Relaxed point defects in Cs2Ca2SbBi (P21/m)

Each is one defect in a periodic cell, named by the atoms that it adds and removes. Nearby atoms may have rearranged, and its site needn't be the most stable one. Unless it was free, the lattice is the bulk crystal's, which may come from another functional.

Bi in place of one Cs atom (Bi9Ca16Cs15Sb8, charge -2), relaxed in r2SCAN+rVV10:
48
Lattice="9.6851 0 8.8547 9.8273 0 -8.921 0.0711 11.0601 -8.8879" pbc="T T T"
Bi 11.525 9.625 -14.409
Ca 8.373 9.672 -14.014
Ca 11.221 6.867 -12.704
Bi 7.999 6.829 -12.371
Cs 14.671 9.825 -12.011
Cs 4.992 9.684 -11.938
Cs 9.973 9.672 -10.403
Cs 9.935 4.193 -10.166
Sb 12.889 6.889 -9.918
Ca 6.201 6.712 -9.68
Sb 6.895 9.468 -8.392
Ca 13.304 9.692 -8.328
Ca 13.458 3.863 -8.087
Ca 3.687 9.984 -8.051
Sb 16.432 9.725 -7.893
Sb 6.681 4.148 -7.84
Cs 9.736 1.405 -7.611
Cs 9.788 6.945 -7.637
Cs 14.584 6.923 -5.866
Cs 4.91 7.101 -5.898
Bi 11.502 4.209 -5.521
Bi 11.577 9.705 -5.536
Ca 8.337 4.178 -5.127
Ca 8.341 9.792 -5.119
Ca 11.249 1.394 -3.903
Ca 11.145 6.954 -3.786
Bi 7.941 6.975 -3.451
Bi 7.985 1.407 -3.407
Cs 14.655 3.872 -3.427
Cs 4.915 4.211 -3.057
Cs 9.78 4.164 -1.372
Cs 9.854 9.669 -1.261
Sb 3.086 1.412 -1.119
Sb 12.791 1.414 -1.028
Sb 12.784 6.918 -1.046
Ca 6.189 7.02 -0.689
Ca 15.955 1.419 -0.599
Ca 6.241 1.443 -0.472
Ca 13.225 4.171 0.562
Sb 6.724 4.337 0.921
Cs 9.646 1.334 1.197
Cs 9.662 6.91 1.294
Bi 5.96 0.391 2.541
Cs 14.524 1.405 3.127
Bi 11.507 4.136 3.335
Ca 8.262 4.01 3.704
Ca 11.092 1.401 5.082
Bi 8.003 1.429 5.748

Bi in place of one Cs atom (Bi9Ca16Cs15Sb8, charge -4), loosely relaxed in r2SCAN+rVV10:
48
Lattice="9.6851 0 8.8547 9.8273 0 -8.921 0.0711 11.0601 -8.8879" pbc="T T T"
Bi 11.502 9.512 -14.441
Ca 8.364 9.635 -14.025
Ca 11.146 6.801 -12.732
Bi 7.946 6.726 -12.465
Cs 14.723 9.782 -12.01
Cs 4.963 9.653 -11.819
Cs 9.928 9.722 -10.498
Cs 10.068 4.209 -10.115
Sb 12.856 7.028 -10.024
Ca 6.246 6.769 -9.689
Sb 6.919 9.44 -8.252
Ca 13.287 9.694 -8.325
Sb 6.683 4.136 -7.872
Sb 16.432 9.691 -7.898
Ca 13.673 3.446 -7.68
Ca 3.919 10.358 -7.666
Cs 9.719 1.385 -7.596
Cs 9.746 7.013 -7.633
Cs 14.552 6.854 -5.957
Cs 4.793 6.96 -5.925
Bi 11.511 9.759 -5.56
Bi 11.439 4.318 -5.535
Ca 7.97 10.104 -5.284
Ca 8.3 4.178 -5.14
Ca 11.908 1.382 -4.23
Ca 11.077 7.028 -3.843
Bi 7.875 7.085 -3.586
Bi 7.995 1.377 -3.461
Cs 14.675 4.031 -3.136
Cs 4.899 4.182 -2.93
Cs 9.844 4.107 -1.599
Cs 9.982 9.59 -1.193
Sb 3.133 1.382 -1.078
Sb 12.787 6.782 -1.134
Sb 12.824 1.384 -1.043
Ca 6.174 7.058 -0.795
Ca 15.977 1.383 -0.585
Ca 6.289 1.38 -0.329
Ca 13.222 4.123 0.561
Sb 6.83 4.385 0.644
Cs 9.764 1.374 1.11
Cs 9.689 6.795 1.273
Bi 5.315 1.364 3.082
Cs 14.542 1.38 3.16
Bi 11.453 4.061 3.341
Ca 7.907 3.707 3.601
Ca 11.12 1.373 5.122
Bi 8.144 1.368 5.942

Bi in place of one Cs atom (Bi9Ca16Cs15Sb8, charge -1, atomic moments summing to 0.6 μB), loosely relaxed in r2SCAN+rVV10:
48
Lattice="9.6851 0 8.8547 9.8273 0 -8.921 0.0711 11.0601 -8.8879" pbc="T T T"
Bi 11.584 9.642 -14.4
Ca 8.405 9.695 -14.019
Ca 11.238 6.879 -12.685
Bi 8.018 6.874 -12.339
Cs 5.012 9.717 -11.945
Cs 14.648 9.736 -11.899
Cs 9.969 9.689 -10.363
Cs 9.908 4.147 -10.232
Sb 12.89 6.872 -9.899
Ca 6.239 6.743 -9.649
Sb 6.908 9.56 -8.271
Ca 13.309 9.687 -8.308
Ca 13.418 3.965 -8.13
Ca 3.616 9.883 -8.139
Sb 6.713 4.136 -7.889
Sb 16.455 9.733 -7.916
Cs 9.811 6.911 -7.659
Cs 9.763 1.401 -7.579
Cs 4.906 7.062 -5.867
Cs 14.611 6.946 -5.849
Bi 11.513 4.21 -5.514
Bi 11.576 9.693 -5.534
Ca 8.354 9.645 -5.154
Ca 8.347 4.165 -5.134
Ca 11.248 1.406 -3.876
Ca 11.166 6.94 -3.779
Bi 7.98 1.404 -3.386
Cs 14.645 3.908 -3.427
Bi 7.95 6.938 -3.435
Cs 4.926 4.187 -3.063
Cs 9.786 4.162 -1.364
Cs 9.807 9.696 -1.315
Sb 3.052 1.403 -1.097
Sb 12.797 1.412 -1.018
Sb 12.82 6.961 -1.03
Ca 15.946 1.409 -0.654
Ca 6.203 6.998 -0.674
Ca 6.196 1.469 -0.434
Ca 13.244 4.177 0.555
Sb 6.716 4.324 0.931
Cs 9.653 1.368 1.231
Cs 9.689 6.938 1.28
Bi 5.799 0.347 2.696
Cs 14.548 1.411 3.088
Bi 11.522 4.154 3.338
Ca 8.281 4.117 3.673
Ca 11.104 1.394 5.038
Bi 7.894 1.39 5.473

Bi in place of one Cs atom (Bi9Ca16Cs15Sb8, charge -3, atomic moments summing to 0.5 μB), loosely relaxed in r2SCAN+rVV10:
48
Lattice="9.6851 0 8.8547 9.8273 0 -8.921 0.0711 11.0601 -8.8879" pbc="T T T"
Bi 11.495 9.641 -14.493
Ca 8.354 9.654 -14.049
Ca 11.159 6.904 -12.783
Bi 7.944 6.766 -12.484
Cs 14.66 9.944 -12.058
Cs 4.987 9.605 -11.971
Cs 9.902 9.677 -10.45
Cs 10.149 4.23 -10.156
Sb 12.859 7.166 -10.118
Ca 6.26 6.744 -9.691
Ca 13.281 9.765 -8.36
Sb 6.96 9.436 -8.28
Ca 3.802 9.985 -7.999
Sb 16.407 9.743 -7.895
Sb 6.692 4.167 -7.842
Cs 9.701 1.43 -7.66
Cs 9.82 6.961 -7.646
Ca 13.764 3.012 -7.472
Cs 14.502 6.835 -6.07
Cs 4.868 7.046 -5.826
Bi 11.545 9.725 -5.551
Bi 11.481 4.223 -5.492
Ca 8.223 9.911 -5.193
Ca 8.311 4.199 -5.123
Ca 11.289 1.387 -3.938
Ca 11.137 6.987 -3.793
Bi 7.936 7.031 -3.501
Bi 7.996 1.4 -3.445
Cs 14.675 3.939 -3.302
Cs 4.827 4.238 -2.846
Cs 9.791 4.188 -1.435
Cs 9.892 9.636 -1.217
Sb 3.138 1.311 -1.115
Sb 12.786 1.471 -1.029
Sb 12.802 6.914 -1.038
Ca 6.14 7.103 -0.775
Ca 15.957 1.437 -0.575
Ca 6.327 1.354 -0.537
Ca 13.229 4.194 0.588
Sb 6.721 4.363 0.752
Cs 9.678 1.353 1.146
Cs 9.611 6.862 1.288
Bi 5.826 0.776 2.672
Cs 14.524 1.438 3.175
Bi 11.465 4.107 3.35
Ca 8.118 3.841 3.622
Ca 11.101 1.375 5.106
Bi 8.088 1.427 5.888

Bi in place of one Ca atom (Bi9Ca15Cs16Sb8, charge -1), loosely relaxed in r2SCAN+rVV10:
48
Lattice="9.6851 0 8.8547 9.8273 0 -8.921 0.0711 11.0601 -8.8879" pbc="T T T"
Bi 11.677 9.63 -14.414
Ca 8.418 9.738 -14.034
Ca 11.227 6.904 -12.649
Bi 8.035 6.923 -12.319
Cs 4.947 9.671 -11.998
Cs 14.726 9.804 -12.01
Cs 9.921 9.986 -10.503
Cs 9.845 4.127 -10.183
Sb 12.91 6.922 -9.941
Ca 6.314 6.914 -9.563
Ca 13.365 4.162 -8.322
Ca 13.325 9.622 -8.266
Ca 3.602 9.657 -8.276
Sb 6.768 9.655 -7.95
Sb 6.74 4.182 -7.898
Sb 16.486 9.652 -7.944
Cs 9.774 6.999 -7.684
Cs 9.82 1.387 -7.39
Cs 4.91 6.931 -5.777
Cs 14.666 6.891 -5.819
Bi 11.607 4.223 -5.551
Bi 11.577 9.673 -5.484
Ca 8.363 4.085 -5.141
Ca 8.373 9.644 -5.145
Bi 11.891 1.413 -3.798
Ca 11.157 6.928 -3.753
Bi 7.582 1.381 -3.532
Bi 7.973 6.893 -3.421
Cs 14.668 4.037 -3.14
Cs 4.887 4.147 -3.11
Cs 9.841 3.855 -1.57
Cs 9.774 9.702 -1.291
Sb 12.836 6.899 -1.036
Sb 3.009 1.379 -0.943
Sb 12.896 1.387 -0.795
Ca 6.184 1.379 -0.71
Ca 6.243 6.92 -0.684
Ca 16.068 1.39 -0.617
Ca 13.265 4.206 0.627
Sb 6.7 4.175 0.931
Cs 9.693 6.843 1.22
Cs 9.651 1.372 1.347
Cs 4.96 1.388 2.836
Cs 14.432 1.379 2.946
Bi 11.508 4.159 3.397
Ca 8.31 4.168 3.734
Ca 11.102 1.386 5.135
Bi 7.899 1.379 5.454

Bi in place of one Ca atom (Bi9Ca15Cs16Sb8, charge -3), loosely relaxed in r2SCAN+rVV10:
48
Lattice="9.6851 0 8.8547 9.8273 0 -8.921 0.0711 11.0601 -8.8879" pbc="T T T"
Bi 11.597 9.686 -14.556
Ca 8.441 9.54 -14.049
Ca 11.207 6.901 -12.805
Bi 8.052 6.829 -12.32
Cs 5.046 9.612 -12.133
Cs 15.336 10.347 -11.228
Cs 10.109 3.983 -10.578
Cs 9.813 9.548 -10.21
Sb 12.904 6.82 -10.078
Ca 6.291 6.647 -9.466
Ca 13.293 4.046 -8.398
Ca 3.562 9.522 -8.409
Ca 13.305 9.556 -8.385
Sb 6.689 9.59 -7.997
Cs 9.692 6.669 -7.771
Sb 16.42 9.314 -7.762
Cs 9.457 1.461 -7.498
Sb 6.428 4.897 -6.802
Cs 14.599 6.717 -5.757
Bi 11.628 9.521 -5.661
Bi 11.56 4.073 -5.58
Ca 8.436 9.545 -5.271
Cs 4.817 7.454 -5.162
Ca 8.491 4.205 -4.74
Ca 11.126 1.258 -3.787
Ca 11.194 6.9 -3.81
Bi 7.913 1.276 -3.456
Cs 14.619 3.837 -3.336
Cs 4.889 4.034 -3.299
Bi 8.086 6.992 -3.162
Cs 9.632 9.896 -1.265
Cs 9.872 4.044 -1.217
Sb 12.866 6.824 -1.192
Sb 3.053 1.268 -1.107
Sb 12.531 1.285 -1.022
Ca 6.191 1.291 -0.72
Ca 6.178 6.767 -0.607
Bi 16.485 3.373 -0.398
Ca 13.439 4.105 0.525
Sb 6.58 4.007 0.938
Cs 9.724 6.901 1.119
Cs 9.568 1.281 1.262
Cs 14.782 1.364 2.476
Cs 4.76 1.174 2.985
Bi 11.528 4.165 3.211
Ca 8.338 4.148 3.606
Ca 11.236 1.281 4.825
Bi 8.097 1.342 4.996

Bi in place of one Ca atom (Bi9Ca15Cs16Sb8, charge -5), loosely relaxed in r2SCAN+rVV10:
48
Lattice="9.6851 0 8.8547 9.8273 0 -8.921 0.0711 11.0601 -8.8879" pbc="T T T"
Bi 11.676 9.621 -14.466
Ca 8.568 9.42 -13.768
Ca 11.295 6.733 -12.668
Bi 8.15 6.701 -12.076
Cs 5.067 9.628 -12.111
Cs 14.901 10.041 -11.995
Cs 10.01 9.622 -10.168
Cs 9.194 3.585 -10.08
Sb 13.047 6.977 -10.076
Ca 6.339 6.916 -9.366
Ca 13.236 4.184 -8.478
Ca 13.809 10.118 -8.476
Ca 3.474 9.627 -8.447
Sb 6.63 9.74 -7.992
Cs 9.965 6.822 -7.821
Sb 6.822 4.743 -7.253
Sb 16.577 9.085 -7.341
Cs 9.177 1.414 -7.079
Bi 11.718 9.653 -5.749
Bi 11.616 4.207 -5.566
Cs 14.589 6.686 -5.614
Cs 4.821 7.158 -5.569
Ca 8.488 9.609 -5.355
Ca 8.508 4.395 -4.843
Ca 11.054 1.379 -3.967
Ca 11.224 7.094 -3.753
Bi 7.936 1.376 -3.342
Cs 5.007 4.18 -3.246
Bi 8.078 7.128 -3.171
Cs 14.827 3.766 -3.127
Sb 12.286 1.381 -1.285
Cs 9.947 4.184 -1.274
Sb 12.998 6.816 -1.172
Cs 9.154 10.251 -1.182
Sb 2.965 1.376 -1.114
Ca 6.127 1.38 -0.725
Bi 15.87 1.365 -0.463
Ca 6.258 6.887 -0.495
Ca 13.767 3.689 0.427
Sb 6.56 4.073 0.896
Cs 9.89 7.001 1.044
Cs 9.556 1.371 1.11
Cs 4.667 1.375 2.898
Cs 14.769 1.358 3.059
Bi 11.654 4.177 3.121
Ca 8.428 4.227 3.517
Bi 8.02 1.387 4.725
Ca 11.146 1.389 4.821

Bi in place of one Ca atom (Bi9Ca15Cs16Sb8, charge -2, atomic moments summing to 0.5 μB), relaxed in r2SCAN+rVV10:
48
Lattice="9.6851 0 8.8547 9.8273 0 -8.921 0.0711 11.0601 -8.8879" pbc="T T T"
Bi 11.654 9.668 -14.448
Ca 8.47 9.52 -14.003
Ca 11.242 6.869 -12.709
Bi 8.051 6.805 -12.26
Cs 5.044 9.627 -12.079
Cs 15.239 10.143 -11.422
Cs 9.805 3.964 -10.286
Cs 9.882 9.599 -10.222
Sb 12.921 6.84 -10.016
Ca 6.262 6.688 -9.51
Ca 13.294 4.061 -8.395
Ca 3.549 9.588 -8.366
Ca 13.377 9.604 -8.357
Sb 6.7 9.591 -8.006
Sb 16.478 9.334 -7.769
Cs 9.801 6.839 -7.687
Cs 9.355 1.397 -7.464
Sb 6.642 4.655 -7.145
Cs 14.596 6.812 -5.845
Bi 11.542 4.085 -5.618
Bi 11.653 9.598 -5.625
Cs 4.835 7.244 -5.423
Ca 8.442 9.606 -5.286
Ca 8.501 4.17 -4.8
Ca 11.179 1.311 -3.806
Ca 11.191 6.922 -3.821
Cs 14.625 4.036 -3.508
Bi 7.968 1.282 -3.411
Cs 4.94 4.058 -3.272
Bi 8.047 6.977 -3.283
Cs 9.634 9.876 -1.31
Cs 9.847 4.095 -1.246
Sb 12.84 6.868 -1.152
Sb 3.038 1.309 -1.076
Sb 12.684 1.377 -1.022
Ca 6.197 1.306 -0.692
Bi 16.083 2.798 -0.55
Ca 6.214 6.78 -0.617
Ca 13.343 4.164 0.54
Sb 6.607 4.031 0.948
Cs 9.744 6.923 1.177
Cs 9.646 1.321 1.257
Cs 14.735 1.299 2.696
Cs 4.776 1.203 2.989
Bi 11.566 4.181 3.271
Ca 8.368 4.152 3.621
Ca 11.203 1.349 4.913
Bi 8.049 1.368 5.041

Bi in place of one Ca atom (Bi9Ca15Cs16Sb8, charge -4, atomic moments summing to 0.4 μB), loosely relaxed in r2SCAN+rVV10:
48
Lattice="9.6851 0 8.8547 9.8273 0 -8.921 0.0711 11.0601 -8.8879" pbc="T T T"
Bi 11.681 9.641 -14.469
Ca 8.573 9.437 -13.789
Ca 11.302 6.76 -12.664
Bi 8.152 6.72 -12.1
Cs 5.086 9.616 -12.092
Cs 14.906 9.977 -12.009
Cs 10.009 9.637 -10.183
Cs 9.238 3.626 -10.128
Sb 13.043 6.968 -10.052
Ca 6.361 6.944 -9.382
Ca 13.254 4.163 -8.46
Ca 3.493 9.652 -8.425
Ca 13.741 9.947 -8.411
Sb 6.657 9.751 -7.992
Cs 9.967 6.838 -7.796
Sb 16.571 9.09 -7.364
Sb 6.826 4.717 -7.303
Cs 9.027 1.406 -7.187
Bi 11.716 9.643 -5.711
Bi 11.618 4.182 -5.57
Cs 14.618 6.704 -5.646
Cs 4.843 7.147 -5.6
Ca 8.493 9.612 -5.351
Ca 8.507 4.376 -4.873
Ca 11.099 1.376 -3.969
Ca 11.235 7.065 -3.754
Bi 7.969 1.374 -3.365
Cs 5.021 4.193 -3.229
Bi 8.085 7.104 -3.199
Cs 14.823 3.838 -3.121
Sb 12.446 1.377 -1.266
Cs 9.947 4.153 -1.293
Cs 9.167 10.208 -1.232
Sb 2.983 1.376 -1.119
Sb 12.995 6.834 -1.144
Ca 6.157 1.382 -0.729
Bi 15.539 1.386 -0.482
Ca 6.275 6.869 -0.513
Ca 13.684 3.867 0.493
Sb 6.592 4.073 0.89
Cs 9.612 1.373 1.136
Cs 9.891 6.986 1.077
Cs 4.704 1.379 2.918
Cs 14.712 1.36 3.091
Bi 11.649 4.18 3.167
Ca 8.428 4.215 3.524
Bi 8.018 1.385 4.765
Ca 11.147 1.385 4.855

Cs in place of one Sb atom (Bi8Ca16Cs17Sb7, charge +2), loosely relaxed in r2SCAN+rVV10:
48
Lattice="9.6851 0 8.8547 9.8273 0 -8.921 0.0711 11.0601 -8.8879" pbc="T T T"
Bi 11.703 9.66 -14.479
Ca 8.499 9.665 -14.084
Ca 11.287 6.903 -12.808
Bi 8.1 6.929 -12.327
Cs 5.012 9.686 -12.084
Cs 14.767 9.75 -11.952
Cs 9.916 4.154 -10.303
Cs 9.845 9.623 -10.268
Sb 12.948 6.8 -10.105
Ca 6.357 6.971 -9.615
Ca 13.338 4.128 -8.386
Ca 3.577 9.684 -8.346
Ca 13.464 9.042 -8.096
Sb 16.494 9.661 -7.986
Sb 6.748 4.162 -7.941
Sb 6.692 9.641 -7.939
Cs 9.887 1.38 -7.71
Cs 9.767 6.878 -7.672
Cs 14.767 6.763 -5.742
Cs 5.016 7.067 -5.671
Bi 11.595 9.738 -5.667
Bi 11.646 4.173 -5.608
Ca 8.442 4.148 -5.194
Ca 8.4 9.58 -5.157
Ca 11.158 1.395 -4.073
Ca 11.236 6.915 -3.912
Bi 8.063 1.372 -3.414
Bi 8.057 6.89 -3.45
Cs 4.946 4.131 -3.207
Cs 14.733 4.087 -3.073
Cs 9.722 4.181 -1.351
Cs 9.846 9.674 -1.435
Sb 12.875 7.018 -1.212
Sb 3.095 1.377 -1.119
Ca 6.191 1.373 -0.75
Ca 16.234 1.385 -0.693
Ca 6.285 6.858 -0.732
Cs 12.119 1.401 0.303
Ca 13.414 4.79 0.795
Sb 6.623 4.173 0.962
Cs 9.715 6.962 1.192
Cs 8.974 1.373 1.727
Cs 4.78 1.383 3.047
Cs 14.757 1.377 3.095
Bi 11.524 4.105 3.218
Ca 8.327 4.246 3.728
Ca 11.148 1.39 5.02
Bi 7.928 1.383 5.416

Cs in place of one Sb atom (Bi8Ca16Cs17Sb7, charge +4), loosely relaxed in r2SCAN+rVV10:
48
Lattice="9.6851 0 8.8547 9.8273 0 -8.921 0.0711 11.0601 -8.8879" pbc="T T T"
Bi 11.723 9.647 -14.459
Ca 8.458 9.662 -14.092
Ca 11.274 6.875 -12.837
Bi 8.097 6.914 -12.354
Cs 4.998 9.662 -12.08
Cs 14.782 9.78 -11.841
Cs 9.909 4.192 -10.331
Cs 9.857 9.608 -10.246
Sb 12.916 6.809 -10.136
Ca 6.336 6.994 -9.646
Ca 13.338 4.129 -8.4
Ca 3.589 9.677 -8.368
Sb 6.6 4.115 -7.962
Sb 6.7 9.641 -7.955
Sb 16.358 9.712 -8.007
Ca 13.4 8.822 -7.938
Cs 10.002 1.376 -7.768
Cs 9.677 6.846 -7.655
Cs 14.796 6.691 -5.689
Bi 11.553 9.792 -5.681
Cs 5.086 1.382 -5.626
Bi 11.654 4.165 -5.558
Cs 5.059 7.14 -5.598
Ca 8.392 4.139 -5.194
Ca 8.365 9.614 -5.182
Ca 10.996 1.371 -4.284
Ca 11.217 6.95 -3.95
Bi 8.044 6.9 -3.453
Bi 8.07 1.367 -3.373
Cs 4.927 4.152 -3.189
Cs 14.738 4.073 -2.962
Cs 9.852 9.637 -1.462
Cs 9.78 4.196 -1.375
Sb 12.842 7.01 -1.255
Sb 3.101 1.375 -1.145
Ca 6.264 6.832 -0.753
Ca 6.182 1.377 -0.742
Ca 16.616 1.384 -0.586
Cs 12.502 1.424 0.31
Sb 6.623 4.169 0.933
Ca 13.35 5.061 0.984
Cs 9.628 6.979 1.194
Cs 9.124 1.379 1.503
Cs 4.824 1.369 2.974
Bi 11.479 4.049 3.199
Ca 8.285 4.209 3.694
Ca 11.105 1.395 5.04
Bi 7.867 1.379 5.391

Cs in place of one Sb atom (Bi8Ca16Cs17Sb7, charge -2, atomic moments summing to 0.4 μB), loosely relaxed in r2SCAN+rVV10:
48
Lattice="9.6851 0 8.8547 9.8273 0 -8.921 0.0711 11.0601 -8.8879" pbc="T T T"
Bi 11.617 9.744 -14.536
Ca 8.417 9.701 -14.15
Ca 11.237 6.964 -12.907
Bi 8.139 6.936 -12.262
Cs 5.02 9.764 -12.014
Cs 14.821 9.77 -12.026
Cs 9.74 9.722 -10.441
Sb 12.899 6.92 -10.317
Cs 9.968 4.233 -10.249
Ca 6.321 6.991 -9.577
Ca 13.427 4.416 -8.337
Ca 3.57 9.761 -8.337
Sb 16.357 9.64 -7.96
Sb 6.723 9.771 -7.96
Sb 6.822 4.338 -7.9
Cs 9.746 7.069 -7.73
Ca 13.43 8.351 -7.666
Cs 9.857 1.488 -7.601
Cs 4.892 7.019 -5.829
Bi 11.623 4.309 -5.606
Bi 11.597 9.756 -5.464
Cs 14.857 6.64 -5.343
Ca 8.417 4.272 -5.202
Ca 8.403 9.759 -5.191
Ca 11.147 1.478 -3.871
Ca 11.178 6.989 -3.826
Bi 7.892 1.443 -3.586
Bi 7.961 7.005 -3.462
Cs 4.943 4.157 -3.256
Cs 14.552 3.862 -2.89
Cs 9.723 4.193 -1.431
Cs 9.745 9.718 -1.315
Sb 12.88 7.003 -1.099
Sb 3.094 1.502 -1.006
Ca 6.226 1.475 -0.716
Ca 16.212 1.544 -0.608
Ca 6.182 6.859 -0.64
Cs 12.733 0.105 -0.21
Ca 13.309 4.251 0.572
Sb 6.734 4.139 0.985
Cs 9.621 1.451 1.214
Cs 9.712 6.9 1.188
Cs 14.531 1.39 2.918
Cs 4.772 1.46 3.009
Bi 11.54 4.142 3.303
Ca 8.354 4.155 3.745
Ca 11.138 1.44 5.088
Bi 7.942 1.43 5.444

Cs in place of one Sb atom (Bi8Ca16Cs17Sb7, charge +3, atomic moments summing to 0.2 μB), loosely relaxed in r2SCAN+rVV10:
48
Lattice="9.6851 0 8.8547 9.8273 0 -8.921 0.0711 11.0601 -8.8879" pbc="T T T"
Bi 11.694 9.652 -14.491
Ca 8.477 9.674 -14.088
Ca 11.267 6.893 -12.838
Bi 8.095 6.923 -12.337
Cs 5.007 9.658 -12.073
Cs 14.725 9.788 -11.9
Cs 9.907 4.165 -10.313
Cs 9.887 9.641 -10.267
Sb 12.925 6.799 -10.139
Ca 6.337 6.982 -9.638
Ca 13.336 4.125 -8.397
Ca 3.582 9.684 -8.357
Sb 6.633 4.118 -7.954
Ca 13.408 8.878 -7.992
Sb 6.704 9.647 -7.952
Sb 16.386 9.708 -8.001
Cs 9.929 1.377 -7.728
Cs 9.691 6.868 -7.679
Cs 14.789 6.713 -5.702
Bi 11.567 9.76 -5.67
Cs 5.095 1.38 -5.648
Bi 11.632 4.171 -5.612
Cs 5.049 7.118 -5.616
Ca 8.416 4.134 -5.194
Ca 8.371 9.607 -5.17
Ca 11.144 1.384 -4.1
Ca 11.215 6.926 -3.948
Bi 8.09 1.37 -3.392
Bi 8.051 6.89 -3.447
Cs 4.942 4.153 -3.186
Cs 14.688 4.058 -3.017
Cs 9.79 4.163 -1.368
Cs 9.842 9.663 -1.443
Sb 12.848 7.017 -1.244
Sb 3.097 1.375 -1.135
Ca 6.19 1.374 -0.75
Ca 6.268 6.846 -0.752
Ca 16.415 1.384 -0.689
Cs 12.462 1.408 0.41
Sb 6.631 4.166 0.937
Ca 13.358 4.982 0.927
Cs 9.644 6.968 1.179
Cs 9.116 1.38 1.519
Cs 4.802 1.379 3.013
Bi 11.491 4.08 3.219
Ca 8.295 4.217 3.709
Ca 11.13 1.392 5.03
Bi 7.913 1.381 5.376

Cs in place of one Sb atom (Bi8Ca16Cs17Sb7, charge +1, atomic moments summing to 0.2 μB), relaxed in r2SCAN+rVV10:
48
Lattice="9.6851 0 8.8547 9.8273 0 -8.921 0.0711 11.0601 -8.8879" pbc="T T T"
Bi 11.677 9.625 -14.517
Ca 8.475 9.644 -14.105
Ca 11.272 6.887 -12.793
Bi 8.084 6.918 -12.314
Cs 5.028 9.697 -12.082
Cs 14.645 9.841 -11.834
Cs 9.919 4.173 -10.279
Cs 9.9 9.695 -10.347
Sb 12.963 6.777 -10.107
Ca 6.356 6.985 -9.587
Ca 13.368 4.123 -8.384
Ca 3.606 9.69 -8.336
Ca 13.392 9.037 -8.045
Sb 16.471 9.627 -7.968
Sb 6.75 4.214 -7.919
Sb 6.738 9.681 -7.93
Cs 9.859 1.383 -7.723
Cs 9.77 6.948 -7.714
Cs 14.772 6.734 -5.727
Bi 11.628 4.22 -5.645
Cs 5.007 7.088 -5.643
Bi 11.585 9.729 -5.554
Ca 8.425 4.185 -5.209
Ca 8.383 9.599 -5.12
Ca 11.085 1.399 -4.187
Ca 11.221 6.931 -3.885
Bi 7.983 1.382 -3.493
Bi 8.04 6.892 -3.423
Cs 4.963 4.116 -3.205
Cs 14.633 4.032 -2.975
Cs 9.794 4.117 -1.406
Cs 9.841 9.667 -1.394
Sb 12.886 7.03 -1.185
Sb 3.115 1.377 -1.082
Ca 6.225 1.375 -0.738
Ca 6.284 6.848 -0.715
Ca 16.323 1.402 -0.634
Cs 12.304 1.371 -0.06
Ca 13.361 4.75 0.83
Sb 6.669 4.139 0.955
Cs 9.703 6.885 1.17
Cs 9.122 1.367 1.631
Cs 14.678 1.372 3.025
Cs 4.813 1.386 3.054
Bi 11.515 4.098 3.305
Ca 8.311 4.214 3.751
Ca 11.149 1.386 5.071
Bi 7.93 1.382 5.418

Cs in place of one Sb atom (Bi8Ca16Cs17Sb7, charge -1, atomic moments summing to 0.3 μB), loosely relaxed in r2SCAN+rVV10:
48
Lattice="9.6851 0 8.8547 9.8273 0 -8.921 0.0711 11.0601 -8.8879" pbc="T T T"
Bi 11.619 9.755 -14.526
Ca 8.413 9.707 -14.14
Ca 11.257 6.955 -12.921
Bi 8.149 6.923 -12.277
Cs 5.003 9.773 -12.016
Cs 14.779 9.817 -11.985
Cs 9.747 9.719 -10.455
Sb 12.894 6.926 -10.318
Cs 9.968 4.237 -10.249
Ca 6.322 6.997 -9.581
Ca 13.43 4.408 -8.34
Ca 3.572 9.752 -8.335
Sb 6.726 9.766 -7.958
Sb 6.835 4.347 -7.906
Sb 16.362 9.648 -7.947
Cs 9.747 7.057 -7.741
Ca 13.448 8.331 -7.65
Cs 9.858 1.495 -7.636
Cs 4.889 7.028 -5.82
Bi 11.62 4.315 -5.608
Bi 11.588 9.743 -5.459
Cs 14.853 6.651 -5.338
Ca 8.406 4.288 -5.203
Ca 8.385 9.737 -5.172
Ca 11.115 1.501 -3.916
Ca 11.169 6.982 -3.811
Bi 7.898 1.453 -3.565
Bi 7.955 7.002 -3.436
Cs 4.925 4.165 -3.266
Cs 14.622 3.91 -2.951
Cs 9.708 4.247 -1.401
Cs 9.755 9.727 -1.324
Sb 12.872 6.976 -1.099
Sb 3.095 1.492 -1.015
Ca 6.217 1.472 -0.709
Ca 16.24 1.557 -0.563
Ca 6.166 6.864 -0.616
Cs 12.751 0.027 -0.209
Ca 13.358 4.223 0.53
Sb 6.734 4.134 0.99
Cs 9.577 1.42 1.226
Cs 9.697 6.917 1.191
Cs 14.551 1.382 2.942
Cs 4.767 1.455 3.018
Bi 11.541 4.124 3.237
Ca 8.357 4.151 3.73
Ca 11.141 1.439 5.087
Bi 7.941 1.427 5.457
